Relaxed crystal structures

Lu3TlC (Pm-3m), relaxed in r2SCAN:
{"group": "Pm-3m", "cell": {"a": 4.75}, "sites": [["Lu", "3c", 0, 0.5, 0.5], ["Tl", "1a", 0, 0, 0], ["C", "1b", 0.5, 0.5, 0.5]]}

Lu3AlC (Pm-3m), relaxed in r2SCAN:
{"group": "Pm-3m", "cell": {"a": 4.718}, "sites": [["Lu", "3c", 0, 0.5, 0.5], ["Al", "1a", 0, 0, 0], ["C", "1b", 0.5, 0.5, 0.5]]}

Lu3SnC (Pm-3m), relaxed in r2SCAN:
{"group": "Pm-3m", "cell": {"a": 4.726}, "sites": [["Lu", "3c", 0, 0.5, 0.5], ["Sn", "1a", 0, 0, 0], ["C", "1b", 0.5, 0.5, 0.5]]}

Lu3GaC (Pm-3m), relaxed in r2SCAN:
{"group": "Pm-3m", "cell": {"a": 4.687}, "sites": [["Lu", "3c", 0, 0.5, 0.5], ["Ga", "1a", 0, 0, 0], ["C", "1b", 0.5, 0.5, 0.5]]}

Lu3SiC (Pm-3m), relaxed in r2SCAN:
{"group": "Pm-3m", "cell": {"a": 4.631}, "sites": [["Lu", "3c", 0, 0.5, 0.5], ["Si", "1a", 0, 0, 0], ["C", "1b", 0.5, 0.5, 0.5]]}

LuC (Pm-3m), relaxed in r2SCAN:
{"group": "Pm-3m", "cell": {"a": 4.794}, "sites": [["Lu", "3c", 0, 0.5, 0.5], ["C", "3d", 0.5, 0, 0]]}

LuC (Fm-3m), relaxed in r2SCAN:
{"group": "Fm-3m", "cell": {"a": 4.875}, "sites": [["Lu", "4a", 0, 0, 0], ["C", "4b", 0.5, 0.5, 0.5]]}

Lu3BC (Pm-3m), relaxed in r2SCAN:
{"group": "Pm-3m", "cell": {"a": 4.577}, "sites": [["Lu", "3c", 0, 0.5, 0.5], ["B", "1a", 0, 0, 0], ["C", "1b", 0.5, 0.5, 0.5]]}

Lu3MgC (Pm-3m), relaxed in r2SCAN:
{"group": "Pm-3m", "cell": {"a": 4.828}, "sites": [["Lu", "3c", 0, 0.5, 0.5], ["Mg", "1a", 0, 0, 0], ["C", "1b", 0.5, 0.5, 0.5]]}

Lu3InC (Pm-3m), relaxed in r2SCAN:
{"group": "Pm-3m", "cell": {"a": 4.755}, "sites": [["Lu", "3c", 0, 0.5, 0.5], ["In", "1a", 0, 0, 0], ["C", "1b", 0.5, 0.5, 0.5]]}
